Relaxed crystal structures

BaPd3Sn2 (P6mm), relaxed in r2SCAN:
{"group": "P6mm", "cell": {"a": 6.103, "c": 4.199}, "sites": [["Ba", "1a", 0, 0, 0], ["Pd", "3c", 0.5, 0, 0.3059], ["Sn", "2b", "1/3", "2/3", 0.7944]]}

PdSn (Pnma), relaxed in r2SCAN:
{"group": "Pnma", "cell": {"a": 6.096, "b": 3.945, "c": 6.475}, "sites": [["Pd", "4c", 0.009, 0.25, 0.1923], ["Sn", "4c", 0.1927, 0.25, 0.5918]]}

PdSn3 (Cmce), relaxed in r2SCAN:
{"group": "Cmce", "cell": {"a": 17.365, "b": 6.498, "c": 6.511}, "sites": [["Pd", "8d", 0.0851, 0, 0], ["Sn", "8f", 0, 0.1609, 0.3389], ["Sn", "16g", 0.1681, 0.3301, 0.1716]]}

Ba2Pd (Pnma), relaxed in r2SCAN:
{"group": "Pnma", "cell": {"a": 6.715, "b": 4.717, "c": 16.403}, "sites": [["Pd", "4c", 0.1459, 0.25, 0.9824], ["Ba", "4c", 0.871, 0.25, 0.1486], ["Ba", "4c", 0.6471, 0.25, 0.9149]]}

Ba6Pd (P21/m), relaxed in r2SCAN:
{"group": "P2_1/m", "cell": {"a": 12.048, "b": 4.717, "c": 14.765, "beta": 107.95}, "sites": [["Pd", "2e", 0.9652, 0.25, 0.93], ["Ba", "2e", 0.2214, 0.25, 0.0963], ["Ba", "2e", 0.8984, 0.25, 0.1436], ["Ba", "2e", 0.8201, 0.25, 0.6746], ["Ba", "2e", 0.4342, 0.25, 0.8688], ["Ba", "2e", 0.1502, 0.25, 0.5896], ["Ba", "2e", 0.5235, 0.25, 0.3786]]}

Ba9Pd (P21/m), relaxed in r2SCAN:
{"group": "P2_1/m", "cell": {"a": 15.327, "b": 4.664, "c": 18.444, "beta": 113.58}, "sites": [["Pd", "2e", 0.9747, 0.25, 0.9432], ["Ba", "2e", 0.1867, 0.25, 0.1118], ["Ba", "2e", 0.904, 0.25, 0.092], ["Ba", "2e", 0.8929, 0.25, 0.7335], ["Ba", "2e", 0.3731, 0.25, 0.9711], ["Ba", "2e", 0.187, 0.25, 0.7161], ["Ba", "2e", 0.5158, 0.25, 0.7911], ["Ba", "2e", 0.3777, 0.25, 0.3856], ["Ba", "2e", 0.0777, 0.25, 0.4501], ["Ba", "2e", 0.6724, 0.25, 0.4225]]}

Ba9Pd (P21/m), relaxed in r2SCAN:
{"group": "P2_1/m", "cell": {"a": 15.124, "b": 4.854, "c": 17.321, "beta": 109.7}, "sites": [["Ba", "2e", 0.0292, 0.25, 0.2836], ["Ba", "2e", 0.1252, 0.25, 0.5638], ["Ba", "2e", 0.1867, 0.25, 0.9079], ["Ba", "2e", 0.338, 0.25, 0.2381], ["Ba", "2e", 0.4433, 0.25, 0.6214], ["Ba", "2e", 0.5749, 0.25, 0.9341], ["Ba", "2e", 0.6782, 0.25, 0.227], ["Ba", "2e", 0.6932, 0.25, 0.5701], ["Ba", "2e", 0.8928, 0.25, 0.9122], ["Pd", "2e", 0.4579, 0.25, 0.4397]]}
